Relaxed structures from a DFT study of Cl substituting for Al at the Σ3 (112)[1-10] symmetric tilt grain boundary in CsCl-type NiAl

They can include metastable forms and reference structures, such as a clean host or a free molecule. Learned potentials proposed many of the starting structures, and made any amorphous part.

A periodic cell (Al87ClNi88), relaxed in r2SCAN with the first 24 atoms held:
176
Lattice="8.0999 4.9602 0 -8.0999 4.9602 0 0 0 25.9508" pbc="T T T"
Al -1.013 0.835 0
Ni -5.063 3.319 0
Ni -1.013 3.319 0
Ni 3.037 3.319 0
Al -5.063 5.794 0
Al -1.012 5.795 0
Al 3.037 5.795 0
Ni -1.012 8.279 0
Al -3.038 2.48 1.306
Al 1.012 2.48 1.306
Ni -7.088 4.926 1.26
Ni -3.038 4.926 1.26
Ni 1.012 4.926 1.26
Ni 5.063 4.926 1.26
Al -3.037 7.44 1.306
Al 1.012 7.44 1.306
Al -3.038 2.48 24.645
Al 1.012 2.48 24.645
Al -3.037 7.44 24.645
Al 1.012 7.44 24.645
Ni -7.088 4.926 24.691
Ni -3.038 4.926 24.691
Ni 1.012 4.926 24.691
Ni 5.063 4.926 24.691
Ni -1.012 1.648 2.351
Al -5.063 4.141 2.383
Al -1.014 4.139 2.378
Al 3.037 4.141 2.381
Ni -5.063 6.611 2.352
Ni -1.014 6.609 2.351
Ni 3.037 6.61 2.352
Al -1.013 9.101 2.382
Al 1.011 0.835 3.558
Ni -3.038 3.335 3.575
Ni 1.011 3.332 3.575
Ni 5.06 3.333 3.58
Al -3.041 5.797 3.558
Al 1.011 5.796 3.556
Al 5.062 5.797 3.559
Ni 1.012 8.291 3.582
Al -1.015 2.495 4.717
Al 3.035 2.499 4.721
Ni -5.063 4.985 4.733
Ni -1.017 4.981 4.719
Ni 3.035 4.986 4.727
Ni 7.085 4.979 4.732
Al -1.016 7.457 4.717
Al 3.038 7.46 4.721
Ni 1.01 1.684 5.881
Al -3.039 4.159 5.901
Al 1.009 4.158 5.894
Al 5.057 4.16 5.905
Ni -3.039 6.648 5.881
Ni 1.008 6.649 5.875
Ni 5.063 6.645 5.883
Al 1.013 9.121 5.905
Al -1.019 5.804 7.043
Al -1.016 0.843 7.059
Ni -5.06 3.323 7.085
Ni -1.014 3.313 7.073
Ni 3.029 3.321 7.083
Al -5.065 5.808 7.06
Al 3.033 5.811 7.056
Ni -1.014 8.283 7.07
Al -3.035 2.504 8.238
Al 1.003 2.504 8.238
Ni -7.095 4.981 8.234
Ni -3.039 4.979 8.229
Ni 1.001 4.983 8.21
Ni 5.05 4.989 8.23
Al -3.039 7.466 8.246
Al 1.01 7.467 8.236
Ni -1.025 6.588 9.322
Ni -1.015 1.668 9.391
Al -1.01 4.147 9.386
Al -5.055 4.175 9.403
Al 3.041 4.161 9.395
Ni -5.087 6.638 9.387
Ni 3.047 6.641 9.394
Al -1.033 9.133 9.408
Al 1.084 5.749 10.524
Al 1.011 0.858 10.586
Ni 1.017 3.333 10.619
Ni -3.033 3.355 10.6
Ni 5.008 3.371 10.574
Al -3.072 5.83 10.587
Al 5.069 5.813 10.591
Ni 1.083 8.35 10.57
Al -1.018 2.529 11.668
Al 3.036 2.517 11.675
Ni -1.028 4.948 11.685
Ni -5.067 5.019 11.729
Ni 3.038 5.032 11.719
Ni 7.093 5.119 11.736
Al 3.08 7.479 11.677
Cl -0.595 7.229 11.773
Ni 1.003 1.667 12.974
Al -3.022 4.136 12.989
Al 1.01 4.123 12.991
Al 5.049 4.129 12.956
Ni -3.213 6.576 13.043
Ni 5.072 6.61 12.983
Al 1.086 9.156 13.014
Ni 1.207 6.571 13.081
Ni 7.099 4.944 14.221
Ni 3.04 4.998 14.243
Al -1.035 7.407 14.233
Al -1.013 2.446 14.287
Al 3.002 2.488 14.298
Ni -1.011 4.947 14.277
Ni -5.047 4.998 14.274
Al 3.083 7.451 14.307
Ni 5.062 3.302 15.302
Ni 1.002 8.263 15.293
Al 1.008 0.818 15.373
Ni -3.022 3.302 15.361
Ni 1 3.304 15.354
Al -3.027 5.776 15.377
Al 1.015 5.774 15.388
Al 5.075 5.767 15.36
Al 3.042 4.126 16.541
Al -1.01 9.07 16.529
Ni -1.012 1.611 16.564
Al -5.067 4.123 16.551
Al -1.008 4.115 16.564
Ni -5.067 6.591 16.569
Ni -1.009 6.583 16.555
Ni 3.058 6.588 16.573
Al -3.03 2.462 17.717
Al 1.012 2.463 17.715
Ni -7.093 4.937 17.713
Ni -3.038 4.941 17.718
Ni 1.02 4.941 17.722
Ni 5.07 4.936 17.71
Al -3.034 7.427 17.696
Al 1.016 7.427 17.697
Al -1.011 0.809 18.893
Ni -5.061 3.282 18.864
Ni -1.011 3.282 18.878
Ni 3.043 3.283 18.86
Al -5.066 5.771 18.892
Al -1.009 5.772 18.89
Al 3.044 5.771 18.893
Ni -1.011 8.245 18.858
Al -3.037 4.136 20.047
Al 1.016 4.135 20.047
Al 5.066 4.134 20.042
Al 1.012 9.094 20.042
Ni 1.012 1.663 20.079
Ni -3.036 6.622 20.063
Ni 1.014 6.622 20.067
Ni 5.065 6.625 20.08
Al -1.011 2.481 21.235
Al 3.04 2.48 21.228
Ni -5.064 4.965 21.218
Ni -1.011 4.965 21.221
Ni 3.042 4.964 21.22
Ni 7.088 4.965 21.221
Al -1.011 7.44 21.225
Al 3.038 7.44 21.23
Al 1.014 0.823 22.394
Ni -3.038 3.323 22.373
Ni 1.015 3.321 22.373
Ni 5.064 3.321 22.37
Al -3.038 5.785 22.39
Al 1.013 5.784 22.391
Al 5.063 5.784 22.395
Ni 1.013 8.28 22.37
Ni -1.012 1.642 23.6
Al -5.063 4.134 23.568
Al -1.013 4.135 23.57
Al 3.039 4.134 23.569
Ni -5.062 6.604 23.6
Ni -1.012 6.604 23.597
Ni 3.037 6.603 23.599
Al -1.012 9.093 23.568

A periodic cell (Al87ClNi88), relaxed in r2SCAN with the first 24 atoms held:
176
Lattice="8.0999 4.9602 0 -8.0999 4.9602 0 0 0 25.9508" pbc="T T T"
Al -1.013 0.835 0
Ni -5.063 3.319 0
Ni -1.013 3.319 0
Ni 3.037 3.319 0
Al -5.063 5.794 0
Al -1.012 5.795 0
Al 3.037 5.795 0
Ni -1.012 8.279 0
Al -3.038 2.48 1.306
Al 1.012 2.48 1.306
Ni -7.088 4.926 1.26
Ni -3.038 4.926 1.26
Ni 1.012 4.926 1.26
Ni 5.063 4.926 1.26
Al -3.037 7.44 1.306
Al 1.012 7.44 1.306
Al -3.038 2.48 24.645
Al 1.012 2.48 24.645
Al -3.037 7.44 24.645
Al 1.012 7.44 24.645
Ni -7.088 4.926 24.691
Ni -3.038 4.926 24.691
Ni 1.012 4.926 24.691
Ni 5.063 4.926 24.691
Ni -1.013 1.647 2.352
Al -5.063 4.138 2.38
Al -1.013 4.137 2.379
Al 3.037 4.138 2.38
Ni -5.063 6.607 2.35
Ni -1.013 6.606 2.351
Ni 3.038 6.608 2.352
Al -1.012 9.098 2.38
Al 1.012 0.832 3.557
Ni -3.037 3.328 3.576
Ni 1.012 3.329 3.579
Ni 5.061 3.327 3.574
Al -3.039 5.79 3.553
Al 1.012 5.791 3.556
Al 5.061 5.792 3.557
Ni 1.014 8.289 3.578
Al -1.014 2.491 4.72
Al 3.036 2.493 4.718
Ni -5.061 4.977 4.725
Ni -1.015 4.974 4.724
Ni 3.035 4.978 4.726
Ni 7.087 4.976 4.726
Al -1.012 7.451 4.713
Al 3.039 7.452 4.721
Ni 1.015 1.681 5.877
Al -3.038 4.147 5.902
Al 5.06 4.148 5.894
Al 1.012 4.152 5.904
Ni -3.038 6.634 5.864
Ni 1.011 6.639 5.875
Ni 5.062 6.631 5.88
Al 1.013 9.113 5.901
Al -1.014 5.788 7.049
Al -1.009 0.832 7.054
Ni -5.063 3.31 7.084
Ni -1.011 3.306 7.08
Ni 3.036 3.303 7.083
Al -5.06 5.793 7.053
Al 3.034 5.793 7.056
Ni -1.013 8.26 7.066
Al -3.039 2.494 8.233
Al 1.012 2.493 8.24
Ni -7.08 4.972 8.227
Ni -3.038 4.965 8.231
Ni 1.009 4.97 8.234
Ni 5.064 4.956 8.214
Al -3.039 7.441 8.218
Al 1.007 7.455 8.234
Ni -1.011 1.65 9.386
Al -1.015 4.142 9.403
Al -5.061 4.154 9.407
Al 3.037 4.154 9.406
Ni -5.062 6.613 9.382
Ni -1.022 6.603 9.37
Ni 3.018 6.628 9.378
Al -1.001 9.103 9.378
Ni 5.078 3.303 10.508
Al 5.046 5.828 10.513
Al 1.025 0.849 10.581
Ni -3.038 3.334 10.62
Ni 1.014 3.33 10.607
Al -3.036 5.801 10.585
Al 1.004 5.801 10.576
Ni 1.004 8.293 10.61
Ni 7.148 4.983 11.648
Al -1.002 2.499 11.664
Al 3.05 2.506 11.668
Ni -5.059 5.025 11.712
Ni -1.006 4.986 11.709
Ni 2.979 5.045 11.689
Al -0.997 7.403 11.653
Al 3.014 7.485 11.658
Ni 1.001 1.65 12.973
Al 1.019 4.13 12.975
Al -3.038 4.158 12.974
Cl 5.333 4.52 12.984
Ni -3.03 6.569 12.974
Ni 1.021 6.603 12.974
Ni 4.965 6.726 12.969
Al 1.026 9.099 12.975
Ni -5.058 5.019 14.235
Ni -1.007 4.983 14.24
Al -1.002 2.497 14.285
Al 3.048 2.5 14.282
Ni 2.98 5.037 14.261
Ni 7.153 4.98 14.304
Al -0.996 7.4 14.299
Al 3.015 7.479 14.29
Ni -3.037 3.331 15.328
Ni 1.014 3.327 15.342
Ni 1.006 8.29 15.339
Al 1.027 0.846 15.368
Ni 5.076 3.3 15.443
Al -3.036 5.798 15.365
Al 1.004 5.798 15.373
Al 5.048 5.827 15.437
Al -1.015 4.139 16.546
Al -5.06 4.151 16.542
Al 3.036 4.152 16.544
Ni -1.01 1.648 16.562
Ni -5.061 6.611 16.569
Ni -1.022 6.6 16.581
Ni 3.018 6.625 16.571
Al -1 9.1 16.573
Al -3.038 2.492 17.716
Al 1.012 2.491 17.71
Ni -7.079 4.969 17.723
Ni -3.037 4.963 17.719
Ni 1.009 4.968 17.716
Ni 5.064 4.954 17.735
Al -3.038 7.439 17.733
Al 1.007 7.453 17.716
Al -1.008 0.83 18.895
Ni -5.062 3.308 18.866
Ni -1.011 3.304 18.87
Ni 3.037 3.301 18.868
Al -5.059 5.791 18.897
Al -1.014 5.786 18.901
Al 3.034 5.791 18.894
Ni -1.012 8.258 18.885
Al -3.037 4.145 20.048
Al 1.012 4.15 20.047
Al 1.014 9.111 20.049
Ni 1.015 1.679 20.073
Al 5.061 4.146 20.056
Ni -3.038 6.632 20.087
Ni 1.011 6.637 20.075
Ni 5.063 6.629 20.069
Al -1.013 2.489 21.23
Al 3.036 2.492 21.233
Ni -5.061 4.975 21.224
Ni -1.015 4.973 21.227
Ni 3.035 4.977 21.223
Ni 7.088 4.974 21.224
Al -1.011 7.449 21.237
Al 3.039 7.451 21.229
Al 1.013 0.831 22.393
Ni -3.038 3.327 22.375
Ni 1.012 3.328 22.372
Ni 5.061 3.326 22.376
Al -3.039 5.789 22.398
Al 1.012 5.79 22.394
Al 5.062 5.79 22.394
Ni 1.014 8.288 22.372
Ni -1.013 1.646 23.599
Al -5.063 4.138 23.571
Al -1.013 4.136 23.571
Al 3.036 4.138 23.57
Ni -5.063 6.607 23.6
Ni -1.012 6.606 23.6
Ni 3.038 6.608 23.599
Al -1.012 9.098 23.57

A periodic cell (Al87ClNi88), relaxed in r2SCAN with the first 24 atoms held:
176
Lattice="8.0999 4.9602 0 -8.0999 4.9602 0 0 0 25.9508" pbc="T T T"
Al -1.013 0.835 0
Ni -5.063 3.319 0
Ni -1.013 3.319 0
Ni 3.037 3.319 0
Al -5.063 5.794 0
Al -1.012 5.795 0
Al 3.037 5.795 0
Ni -1.012 8.279 0
Al -3.038 2.48 1.306
Al 1.012 2.48 1.306
Ni -7.088 4.926 1.26
Ni -3.038 4.926 1.26
Ni 1.012 4.926 1.26
Ni 5.063 4.926 1.26
Al -3.037 7.44 1.306
Al 1.012 7.44 1.306
Al -3.038 2.48 24.645
Al 1.012 2.48 24.645
Al -3.037 7.44 24.645
Al 1.012 7.44 24.645
Ni -7.088 4.926 24.691
Ni -3.038 4.926 24.691
Ni 1.012 4.926 24.691
Ni 5.063 4.926 24.691
Ni -1.014 1.649 2.348
Ni 3.038 6.611 2.347
Al -5.064 4.142 2.377
Al -1.012 4.141 2.377
Al 3.038 4.142 2.381
Ni -5.063 6.61 2.352
Ni -1.012 6.609 2.353
Al -1.013 9.101 2.381
Al 1.009 0.838 3.556
Ni -3.038 3.334 3.567
Ni 1.012 3.336 3.577
Ni 5.062 3.329 3.582
Al -3.038 5.797 3.553
Al 1.016 5.798 3.555
Al 5.061 5.794 3.555
Ni 1.013 8.296 3.577
Al -1.015 2.5 4.708
Al 3.035 2.502 4.719
Ni -5.065 4.989 4.72
Ni -1.011 4.988 4.72
Ni 3.039 4.982 4.733
Ni 7.085 4.984 4.732
Al -1.01 7.463 4.719
Al 3.04 7.46 4.709
Ni 1.005 1.7 5.874
Al -3.039 4.163 5.878
Al 1.01 4.172 5.898
Al 5.062 4.16 5.905
Ni 5.063 6.646 5.874
Ni -3.038 6.655 5.87
Ni 1.02 6.66 5.873
Al 1.015 9.132 5.898
Al -1.021 0.856 7.053
Ni -5.054 3.323 7.057
Ni -1.021 3.324 7.057
Ni 3.036 3.336 7.075
Al -5.064 5.819 7.054
Al -1.012 5.819 7.054
Al 3.045 5.816 7.053
Ni -1.011 8.295 7.074
Ni -3.037 4.959 8.135
Al -3.038 2.51 8.235
Al 0.998 2.525 8.223
Ni -7.108 5.007 8.219
Ni 1.031 5.006 8.22
Ni 5.062 4.988 8.223
Al 1.026 7.485 8.223
Al -3.038 7.45 8.264
Ni -1.016 1.682 9.391
Al -5.089 4.172 9.362
Al -0.988 4.171 9.363
Al 3.04 4.171 9.402
Ni 3.039 6.642 9.392
Ni -5.152 6.666 9.355
Ni -0.926 6.665 9.354
Al -1.015 9.131 9.402
Al 0.996 0.859 10.582
Ni -3.037 3.259 10.616
Ni 0.995 3.352 10.598
Ni 5.063 3.437 10.601
Al 1.028 5.82 10.582
Al 5.062 5.816 10.578
Ni 1.03 8.312 10.598
Cl -3.039 5.539 10.954
Al -0.999 2.504 11.682
Al 3.014 2.56 11.66
Ni -5.143 5.02 11.74
Ni -0.93 5.016 11.74
Ni 3.042 5.035 11.717
Ni 7.083 5.034 11.719
Al -0.989 7.518 11.659
Al 3.023 7.466 11.682
Ni 1.01 1.651 12.98
Al 1.01 4.136 12.981
Al 5.062 4.115 12.973
Ni 1.012 6.611 12.981
Ni 5.061 6.596 12.965
Al 1.014 9.096 12.98
Al -3.038 4.052 13.116
Ni -3.041 6.591 13.095
Ni 3.036 4.976 14.236
Ni 7.087 4.978 14.237
Al -1.012 2.458 14.302
Al 3.031 2.455 14.285
Ni -5.051 4.963 14.264
Ni -1.026 4.965 14.263
Al -1.009 7.416 14.285
Al 3.034 7.417 14.301
Ni 1.011 3.308 15.328
Ni 5.061 3.303 15.332
Ni 1.012 8.269 15.329
Al 1.011 0.815 15.37
Ni -3.04 3.272 15.415
Al -3.038 5.767 15.408
Al 1.012 5.774 15.37
Al 5.061 5.762 15.365
Al 3.038 4.119 16.541
Al -1.015 9.079 16.541
Ni -1.02 1.619 16.574
Al -5.071 4.12 16.561
Al -1.005 4.12 16.56
Ni -5.071 6.588 16.572
Ni -1.006 6.589 16.571
Ni 3.043 6.579 16.574
Al -3.038 2.454 17.737
Al 1.009 2.468 17.709
Ni -7.094 4.945 17.72
Ni -3.038 4.931 17.736
Ni 1.018 4.945 17.72
Ni 5.062 4.937 17.721
Al -3.038 7.422 17.709
Al 1.015 7.428 17.709
Al -1.014 0.808 18.899
Ni -5.066 3.281 18.876
Ni -1.01 3.281 18.876
Ni 3.038 3.281 18.862
Al -5.066 5.77 18.897
Al -1.01 5.77 18.896
Al 3.037 5.768 18.899
Ni -1.014 8.241 18.862
Al 1.014 4.135 20.048
Al 5.062 4.129 20.047
Al 1.009 9.095 20.048
Ni 1.01 1.663 20.075
Al -3.038 4.13 20.056
Ni -3.038 6.616 20.072
Ni 1.013 6.623 20.075
Ni 5.062 6.617 20.085
Al -1.012 2.478 21.235
Al 3.037 2.478 21.23
Ni -5.065 4.963 21.223
Ni -1.012 4.963 21.224
Ni 3.038 4.961 21.222
Ni 7.085 4.962 21.223
Al -1.013 7.439 21.23
Al 3.036 7.438 21.236
Al 1.011 0.823 22.394
Ni -3.038 3.318 22.376
Ni 1.013 3.321 22.373
Ni 5.062 3.318 22.373
Al -3.038 5.783 22.394
Al 1.013 5.783 22.394
Al 5.061 5.781 22.397
Ni 1.011 8.281 22.372
Ni -1.013 1.643 23.603
Al -5.064 4.134 23.571
Al -1.013 4.134 23.571
Al 3.037 4.133 23.57
Ni -5.063 6.603 23.599
Ni -1.013 6.603 23.599
Ni 3.037 6.604 23.602
Al -1.013 9.093 23.57

A periodic cell (Al87ClNi88), relaxed in r2SCAN with the first 24 atoms held:
176
Lattice="8.0999 4.9602 0 -8.0999 4.9602 0 0 0 25.9508" pbc="T T T"
Al -1.013 0.835 0
Ni -5.063 3.319 0
Ni -1.013 3.319 0
Ni 3.037 3.319 0
Al -5.063 5.794 0
Al -1.012 5.795 0
Al 3.037 5.795 0
Ni -1.012 8.279 0
Al -3.038 2.48 1.306
Al 1.012 2.48 1.306
Ni -7.088 4.926 1.26
Ni -3.038 4.926 1.26
Ni 1.012 4.926 1.26
Ni 5.063 4.926 1.26
Al -3.037 7.44 1.306
Al 1.012 7.44 1.306
Al -3.038 2.48 24.645
Al 1.012 2.48 24.645
Al -3.037 7.44 24.645
Al 1.012 7.44 24.645
Ni -7.088 4.926 24.691
Ni -3.038 4.926 24.691
Ni 1.012 4.926 24.691
Ni 5.063 4.926 24.691
Ni -1.013 6.605 2.338
Ni -1.013 1.642 2.357
Al -5.062 4.142 2.381
Al -1.013 4.136 2.382
Al 3.036 4.142 2.381
Ni -5.06 6.612 2.353
Ni 3.034 6.612 2.354
Al -1.013 9.098 2.375
Al 1.016 0.834 3.56
Ni -3.04 3.329 3.586
Ni 1.014 3.329 3.586
Ni 5.06 3.329 3.569
Al -3.032 5.792 3.554
Al 1.005 5.791 3.554
Al 5.057 5.793 3.561
Ni 1.013 8.29 3.569
Al -1.013 2.502 4.71
Al 3.041 2.504 4.721
Ni -5.047 4.993 4.724
Ni -1.014 4.969 4.736
Ni 3.021 4.993 4.726
Ni 7.087 4.963 4.722
Al -1.013 7.443 4.693
Al 3.033 7.465 4.722
Ni 1.028 1.688 5.892
Al -3.037 4.158 5.912
Al 1.009 4.159 5.912
Al 5.044 4.159 5.887
Ni -3.033 6.646 5.872
Ni 1.007 6.647 5.872
Ni 5.045 6.647 5.892
Al 1.03 9.12 5.886
Al -1.014 0.91 6.964
Ni -1.01 8.22 6.976
Ni -5.063 3.32 7.093
Ni -1.014 3.321 7.108
Ni 3.035 3.32 7.092
Al -5.043 5.806 7.06
Al -1.013 5.792 7.058
Al 3.016 5.806 7.06
Ni -6.994 5.005 8.201
Ni 4.965 5.007 8.203
Al -3.068 7.425 8.246
Al 1.041 7.424 8.248
Al -3.05 2.51 8.256
Al 1.024 2.509 8.256
Ni -3.032 4.964 8.25
Ni 1.005 4.964 8.252
Cl 7.088 4.411 9.015
Ni -1.012 1.751 9.435
Al -5.053 4.156 9.426
Al -1.013 4.162 9.439
Al 3.028 4.155 9.425
Ni -1.014 6.548 9.381
Ni -5.072 6.616 9.42
Ni 3.045 6.616 9.421
Ni -3.038 3.336 10.637
Ni 1.015 3.335 10.637
Al -3.028 5.815 10.602
Al 1.002 5.814 10.602
Al 1.033 0.848 10.656
Ni 4.987 3.317 10.659
Al 5.043 5.809 10.656
Ni 1.092 8.275 10.661
Al -1.012 7.514 11.631
Al -1.013 2.535 11.704
Al 3.029 2.493 11.703
Ni -5.038 5.003 11.735
Ni 3.015 5.004 11.735
Al 3.048 7.454 11.703
Ni -1.012 5.043 11.753
Ni 7.087 5.082 11.843
Ni 1.014 1.664 13.017
Al -3.033 4.144 13.001
Al 1.008 4.144 13.001
Al 5.06 4.141 12.991
Ni -3.037 6.615 12.988
Ni 1.009 6.614 12.988
Ni 5.058 6.624 13.018
Al 1.015 9.101 12.991
Al -1.013 2.479 14.309
Al 3.04 2.49 14.306
Ni -5.067 5.004 14.255
Ni -1.013 4.993 14.259
Ni 3.041 5.005 14.255
Ni 7.087 4.992 14.287
Al -1.013 7.441 14.272
Al 3.033 7.451 14.307
Ni -3.039 3.323 15.35
Ni 5.068 3.32 15.344
Ni 1.006 8.28 15.344
Al 1.014 0.831 15.385
Ni 1.013 3.323 15.351
Al -3.038 5.793 15.372
Al 1.011 5.793 15.372
Al 5.061 5.791 15.386
Ni -1.013 1.636 16.582
Al -5.065 4.138 16.552
Al -1.013 4.137 16.553
Al 3.04 4.138 16.552
Ni -5.061 6.602 16.577
Ni -1.013 6.604 16.565
Ni 3.034 6.601 16.577
Al -1.013 9.092 16.562
Al -3.039 2.478 17.717
Al 1.013 2.478 17.717
Ni -7.086 4.953 17.729
Ni -3.038 4.952 17.719
Ni 1.013 4.952 17.72
Ni 5.061 4.954 17.729
Al -3.036 7.438 17.715
Al 1.01 7.438 17.714
Al -1.013 0.821 18.902
Ni -5.065 3.294 18.871
Ni -1.012 3.294 18.868
Ni 3.04 3.294 18.871
Al -5.061 5.782 18.899
Al -1.013 5.782 18.895
Al 3.035 5.782 18.9
Ni -1.012 8.252 18.874
Al -3.038 4.144 20.048
Al 1.012 4.143 20.048
Ni 1.014 1.672 20.079
Al 5.062 4.143 20.052
Ni -3.037 6.631 20.078
Ni 1.01 6.631 20.078
Ni 5.061 6.632 20.079
Al 1.012 9.103 20.052
Al -1.013 2.486 21.232
Al 3.038 2.487 21.233
Ni -5.062 4.971 21.224
Ni -1.014 4.971 21.223
Ni 3.035 4.971 21.224
Ni 7.087 4.97 21.226
Al -1.013 7.446 21.235
Al 3.036 7.447 21.233
Al 1.012 0.828 22.395
Ni -3.038 3.325 22.373
Ni 1.013 3.325 22.373
Ni 5.062 3.326 22.375
Al -3.038 5.788 22.395
Al 1.012 5.788 22.395
Al 5.062 5.788 22.396
Ni 1.013 8.286 22.375
Ni -1.013 1.646 23.599
Al -5.063 4.136 23.571
Al -1.013 4.136 23.571
Al 3.037 4.136 23.572
Ni -5.062 6.606 23.6
Ni -1.012 6.604 23.601
Ni 3.037 6.606 23.6
Al -1.013 9.096 23.572

A slab (Al87ClNi88), relaxed in r2SCAN with the first 24 atoms held:
176
Lattice="8.0999 4.9602 0 -8.0999 4.9602 0 0 0 37.57" pbc="T T F"
Al -3.037 2.486 18.064
Al 1.013 2.486 18.064
Ni -7.087 4.933 18.107
Ni -3.037 4.933 18.107
Ni 1.013 4.933 18.107
Ni 5.063 4.933 18.107
Al -3.037 7.446 18.064
Al 1.013 7.446 18.064
Al -1.012 0.849 19.371
Ni -5.062 3.335 19.375
Ni -1.012 3.335 19.375
Ni 3.038 3.335 19.375
Al -5.062 5.809 19.371
Al -1.012 5.809 19.371
Al 3.038 5.809 19.371
Ni -1.012 8.295 19.375
Ni -7.087 4.955 20.629
Ni -3.037 4.955 20.629
Ni 1.013 4.955 20.629
Ni 5.063 4.955 20.629
Al -3.037 2.508 20.678
Al 1.013 2.507 20.678
Al -3.037 7.468 20.678
Al 1.013 7.468 20.678
Cl 1.013 7.836 4.612
Al 1.011 9.155 6.402
Al -3.066 4.104 6.516
Al 1.011 4.129 6.513
Al 5.088 4.104 6.516
Ni 1.01 6.522 6.566
Ni 1.011 1.625 6.666
Ni -3.029 6.535 6.665
Ni 5.052 6.535 6.665
Al -1.024 2.487 7.506
Al 3.047 2.487 7.505
Al 3.037 7.431 7.55
Ni -5.087 4.984 7.607
Ni -1.035 4.976 7.616
Ni 3.057 4.975 7.616
Ni 7.108 4.984 7.608
Al -1.014 7.431 7.551
Ni 1.012 8.289 8.7
Al 1.012 0.832 8.842
Ni -3.032 3.284 8.824
Ni 1.012 3.306 8.81
Ni 5.056 3.284 8.823
Al 1.012 5.795 8.798
Al 5.071 5.764 8.85
Al -3.047 5.764 8.85
Ni -1.008 1.677 9.945
Al -5.067 4.142 9.934
Al -1.011 4.15 9.94
Al 3.036 4.15 9.939
Ni -5.067 6.637 9.945
Al -1.009 9.102 9.934
Ni -1.02 6.639 9.962
Ni 3.046 6.639 9.962
Al -3.035 2.468 11.143
Al 1.012 2.48 11.141
Ni -7.087 4.943 11.127
Ni 1.013 4.96 11.12
Al -3.04 7.428 11.143
Al 1.013 7.444 11.104
Ni -3.041 4.936 11.157
Ni 5.066 4.936 11.157
Al -1.008 0.83 12.293
Ni -5.066 3.304 12.277
Ni -1.012 3.303 12.279
Ni 3.037 3.303 12.279
Al -5.066 5.79 12.293
Al -1.011 5.79 12.295
Al 3.037 5.79 12.295
Ni -1.009 8.264 12.277
Ni 1.013 1.675 13.486
Al -3.038 4.138 13.47
Al 1.013 4.148 13.459
Al 5.064 4.138 13.47
Ni -3.039 6.622 13.486
Ni 1.013 6.634 13.47
Ni 5.065 6.623 13.486
Al 1.013 9.105 13.459
Al -1.011 2.487 14.645
Al 3.037 2.487 14.645
Ni -5.064 4.97 14.627
Ni -1.012 4.972 14.63
Ni 3.038 4.971 14.63
Ni 7.091 4.97 14.628
Al -1.011 7.446 14.643
Al 3.037 7.446 14.643
Al 1.013 0.834 15.807
Ni -3.037 3.325 15.79
Ni 1.014 3.332 15.789
Ni 5.063 3.325 15.79
Al -3.038 5.79 15.808
Al 1.013 5.795 15.802
Al 5.064 5.79 15.808
Ni 1.013 8.291 15.788
Ni -1.013 1.651 17.018
Al -5.062 4.142 16.985
Al -1.012 4.142 16.986
Al 3.038 4.142 16.985
Ni -5.062 6.611 17.018
Ni -1.012 6.612 17.016
Ni 3.038 6.612 17.016
Al -1.012 9.102 16.985
Ni -1.012 1.672 21.72
Ni -5.06 6.627 21.723
Ni -1.012 6.631 21.723
Ni 3.037 6.627 21.723
Al -5.062 4.158 21.756
Al -1.012 4.162 21.762
Al 3.038 4.158 21.756
Al -1.012 9.12 21.755
Al 1.013 0.849 22.931
Al -3.034 5.81 22.936
Al 1.01 5.809 22.936
Al 5.063 5.809 22.931
Ni -3.039 3.347 22.956
Ni 1.015 3.346 22.957
Ni 5.066 3.346 22.955
Ni 1.01 8.306 22.956
Al -1.012 2.501 24.086
Al 3.043 2.499 24.089
Ni -5.063 4.985 24.102
Ni -1.012 4.989 24.125
Ni 3.039 4.985 24.103
Ni 7.088 4.987 24.102
Al -1.012 7.461 24.097
Al 3.034 7.459 24.089
Ni 1.014 1.686 25.263
Al -3.04 4.167 25.288
Al 1.015 4.166 25.288
Al 5.065 4.164 25.285
Ni -3.031 6.644 25.278
Ni 1.007 6.644 25.278
Ni 5.062 6.647 25.264
Al 1.011 9.124 25.286
Al -1.013 0.848 26.425
Ni -5.066 3.309 26.43
Ni -1.012 3.32 26.42
Ni 3.043 3.309 26.43
Al -5.066 5.804 26.427
Al 3.041 5.804 26.428
Ni -1.012 8.275 26.447
Al -1.013 5.821 26.474
Al -3.038 2.514 27.626
Al 1.012 2.514 27.626
Ni -7.097 5.013 27.62
Ni -3.048 5.012 27.625
Ni 1.022 5.012 27.625
Ni 5.072 5.012 27.62
Al -3.03 7.468 27.638
Al 1.004 7.469 27.638
Ni -1.013 1.666 28.738
Al -5.071 4.134 28.732
Al -1.013 4.145 28.709
Al 3.045 4.134 28.731
Ni -5.069 6.611 28.749
Ni 3.043 6.611 28.75
Al -1.013 9.086 28.755
Ni -1.014 6.652 28.881
Ni 5.043 3.357 29.914
Ni 1.03 8.317 29.915
Ni -3.041 3.343 29.954
Ni 1.014 3.343 29.954
Al 1.027 0.845 30.067
Al -3.008 5.833 30.062
Al 0.981 5.833 30.062
Al 5.047 5.805 30.068
Ni -1.013 4.776 30.884
Ni -5.039 4.916 30.913
Ni 3.012 4.916 30.912
Ni 7.088 4.946 30.909
Al -1.013 2.425 31.057
Al 3.052 2.486 31.056
Al 3.022 7.446 31.056
